Relaxed structures from a DFT study of CHOH adsorbed on Co(0001)

They can include metastable forms and reference structures, such as a clean host or a free molecule. Learned potentials proposed many of the starting structures, and made any amorphous part.

A slab (CCo64H2O, net moment 103.1 μB), relaxed in rev-vdW-DF2 with the first 32 atoms held:
68
Lattice="9.913 0 0 -4.9565 8.5849 0 0 0 22.5" pbc="T T F"
Co 0 1.431 6
Co 2.478 1.431 6
Co 4.957 1.431 6
Co 7.435 1.431 6
Co -1.239 3.577 6
Co 1.239 3.577 6
Co 3.717 3.577 6
Co 6.196 3.577 6
Co -2.478 5.723 6
Co 0 5.723 6
Co 2.478 5.723 6
Co 4.957 5.723 6
Co -3.717 7.87 6
Co -1.239 7.87 6
Co 1.239 7.87 6
Co 3.717 7.87 6
Co 1.239 0.715 8.001
Co 3.717 0.715 8.001
Co 6.196 0.715 8.001
Co 8.674 0.715 8.001
Co 0 2.862 8.001
Co 2.478 2.862 8.001
Co 4.957 2.862 8.001
Co 7.435 2.862 8.001
Co -1.239 5.008 8.001
Co 1.239 5.008 8.001
Co 3.717 5.008 8.001
Co 6.196 5.008 8.001
Co -2.478 7.154 8.001
Co 0 7.154 8.001
Co 2.478 7.154 8.001
Co 4.957 7.154 8.001
Co 0 1.423 10.042
Co 2.489 1.429 10.036
Co 4.964 1.427 10.041
Co 7.449 1.423 10.048
Co -1.231 3.576 10.036
Co 1.247 3.574 10.034
Co 3.725 3.568 10.04
Co 6.202 3.573 10.036
Co -2.472 5.721 10.036
Co 0.009 5.721 10.035
Co 2.49 5.724 10.033
Co 4.959 5.724 10.037
Co -3.714 7.866 10.034
Co -1.232 7.865 10.041
Co 1.25 7.866 10.039
Co 3.722 7.871 10.07
Co 1.265 0.715 11.961
Co 3.721 0.705 11.986
Co 6.184 0.714 11.97
Co 8.687 0.758 12.042
Co 0.01 2.876 11.969
Co 2.478 2.856 11.981
Co 4.966 2.858 11.982
Co 7.435 2.879 11.969
Co -1.234 5.015 11.977
Co 1.245 5.009 11.972
Co 3.722 4.977 11.961
Co 6.199 5.012 11.974
Co -2.492 7.153 11.98
Co 0.018 7.152 11.978
Co 2.48 7.119 12.054
Co 4.958 7.129 12.054
C 3.697 7.37 13.5
O 8.601 0.129 14.057
H 3.786 6.646 14.33
H 9.387 0.285 14.624

A slab (CCo64H2O, net moment 102.9 μB), relaxed in rev-vdW-DF2 with the first 32 atoms held:
68
Lattice="9.913 0 0 -4.9565 8.5849 0 0 0 22.5" pbc="T T F"
Co 0 1.431 6
Co 2.478 1.431 6
Co 4.957 1.431 6
Co 7.435 1.431 6
Co -1.239 3.577 6
Co 1.239 3.577 6
Co 3.717 3.577 6
Co 6.196 3.577 6
Co -2.478 5.723 6
Co 0 5.723 6
Co 2.478 5.723 6
Co 4.957 5.723 6
Co -3.717 7.87 6
Co -1.239 7.87 6
Co 1.239 7.87 6
Co 3.717 7.87 6
Co 1.239 0.715 8.001
Co 3.717 0.715 8.001
Co 6.196 0.715 8.001
Co 8.674 0.715 8.001
Co 0 2.862 8.001
Co 2.478 2.862 8.001
Co 4.957 2.862 8.001
Co 7.435 2.862 8.001
Co -1.239 5.008 8.001
Co 1.239 5.008 8.001
Co 3.717 5.008 8.001
Co 6.196 5.008 8.001
Co -2.478 7.154 8.001
Co 0 7.154 8.001
Co 2.478 7.154 8.001
Co 4.957 7.154 8.001
Co 0.007 1.427 10.033
Co 2.483 1.429 10.044
Co 4.96 1.426 10.042
Co 7.439 1.43 10.033
Co -1.234 3.574 10.037
Co 1.246 3.573 10.033
Co 3.723 3.573 10.03
Co 6.201 3.57 10.025
Co -2.469 5.722 10.025
Co 0.003 5.721 10.033
Co 4.958 5.723 10.048
Co -3.711 7.867 10.03
Co -1.233 7.869 10.042
Co 1.252 7.863 10.044
Co 2.486 5.719 10.052
Co 3.725 7.865 10.051
Co 1.236 0.704 11.977
Co 3.716 0.717 11.984
Co 6.194 0.725 11.975
Co 8.686 0.742 11.972
Co 0.004 2.86 11.972
Co 2.487 2.871 11.977
Co 4.958 2.874 11.976
Co 7.435 2.864 11.974
Co -1.24 5.007 11.974
Co 1.222 4.985 11.971
Co 6.215 4.997 11.956
Co -2.488 7.147 11.976
Co 4.954 7.137 12.05
Co -0.009 7.151 11.975
Co 2.466 7.162 12.039
Co 3.732 5.02 12.051
C 3.702 6.451 13.397
H 2.681 7.036 13.68
H 4.987 5.721 14.606
O 4.137 6.205 14.668

A slab (CCo64H2O, net moment 102.4 μB), relaxed in rev-vdW-DF2 with the first 32 atoms held:
68
Lattice="9.913 0 0 -4.9565 8.5849 0 0 0 22.5" pbc="T T F"
Co 0 1.431 6
Co 2.478 1.431 6
Co 4.957 1.431 6
Co 7.435 1.431 6
Co -1.239 3.577 6
Co 1.239 3.577 6
Co 3.717 3.577 6
Co 6.196 3.577 6
Co -2.478 5.723 6
Co 0 5.723 6
Co 2.478 5.723 6
Co 4.957 5.723 6
Co -3.717 7.87 6
Co -1.239 7.87 6
Co 1.239 7.87 6
Co 3.717 7.87 6
Co 1.239 0.715 8.001
Co 3.717 0.715 8.001
Co 6.196 0.715 8.001
Co 8.674 0.715 8.001
Co 0 2.862 8.001
Co 2.478 2.862 8.001
Co 4.957 2.862 8.001
Co 7.435 2.862 8.001
Co -1.239 5.008 8.001
Co 1.239 5.008 8.001
Co 3.717 5.008 8.001
Co 6.196 5.008 8.001
Co -2.478 7.154 8.001
Co 0 7.154 8.001
Co 2.478 7.154 8.001
Co 4.957 7.154 8.001
Co 0.008 1.421 10.035
Co 2.485 1.43 10.038
Co 4.96 1.429 10.042
Co 7.434 1.423 10.035
Co -1.232 3.571 10.033
Co 1.244 3.575 10.036
Co 3.722 3.572 10.038
Co 6.202 3.577 10.041
Co -2.473 5.72 10.041
Co 0.009 5.72 10.032
Co 2.491 5.722 10.035
Co 4.959 5.721 10.04
Co -3.714 7.869 10.04
Co -1.236 7.864 10.041
Co 1.245 7.875 10.035
Co 3.725 7.865 10.047
Co 1.261 0.733 11.974
Co 3.721 0.709 11.98
Co 6.183 0.723 11.984
Co 8.675 0.737 12.035
Co 0.001 2.853 11.97
Co 2.477 2.863 11.977
Co 4.964 2.862 11.98
Co 7.443 2.855 11.971
Co -1.224 5 11.967
Co 1.247 5.011 11.97
Co 3.713 4.98 11.974
Co 6.199 4.999 11.999
Co 2.46 7.142 12.034
Co -2.469 7.156 11.999
Co 0.01 7.151 11.971
Co 4.978 7.142 12.072
H 6.186 6.444 13.02
C 3.734 7.858 13.231
O 3.645 7.905 14.564
H 4.419 7.46 14.971

A slab (CCo64H2O, net moment 102.7 μB), relaxed in rev-vdW-DF2 with the first 32 atoms held:
68
Lattice="9.913 0 0 -4.9565 8.5849 0 0 0 22.5" pbc="T T F"
Co 0 1.431 6
Co 2.478 1.431 6
Co 4.957 1.431 6
Co 7.435 1.431 6
Co -1.239 3.577 6
Co 1.239 3.577 6
Co 3.717 3.577 6
Co 6.196 3.577 6
Co -2.478 5.723 6
Co 0 5.723 6
Co 2.478 5.723 6
Co 4.957 5.723 6
Co -3.717 7.87 6
Co -1.239 7.87 6
Co 1.239 7.87 6
Co 3.717 7.87 6
Co 1.239 0.715 8.001
Co 3.717 0.715 8.001
Co 6.196 0.715 8.001
Co 8.674 0.715 8.001
Co 0 2.862 8.001
Co 2.478 2.862 8.001
Co 4.957 2.862 8.001
Co 7.435 2.862 8.001
Co -1.239 5.008 8.001
Co 1.239 5.008 8.001
Co 3.717 5.008 8.001
Co 6.196 5.008 8.001
Co -2.478 7.154 8.001
Co 0 7.154 8.001
Co 2.478 7.154 8.001
Co 4.957 7.154 8.001
Co 0.007 1.427 10.038
Co 2.481 1.43 10.038
Co 4.96 1.421 10.033
Co 7.439 1.42 10.04
Co -1.234 3.574 10.037
Co 1.246 3.573 10.038
Co 3.725 3.574 10.038
Co 6.204 3.57 10.036
Co -2.468 5.72 10.036
Co 0.011 5.725 10.041
Co 2.486 5.724 10.043
Co 4.966 5.718 10.038
Co -3.71 7.865 10.038
Co -1.229 7.872 10.033
Co 1.244 7.867 10.042
Co 3.721 7.862 10.043
Co 1.25 0.708 11.981
Co 3.706 0.722 11.968
Co 6.199 0.726 12.042
Co 8.7 0.732 11.972
Co 4.966 2.846 11.974
Co 0 2.862 11.979
Co 2.49 2.856 11.981
Co 7.436 2.85 11.977
Co -1.228 5.012 11.977
Co 1.238 4.978 11.972
Co 3.732 4.997 11.975
Co 6.208 5.001 11.974
Co -0.007 7.147 12.043
Co 2.501 7.141 12.028
Co 4.974 7.147 11.975
Co -2.46 7.153 11.974
C 1.263 7.857 13.348
H 2.299 7.254 13.638
H 4.966 0.007 14.589
O 0.855 8.098 14.631
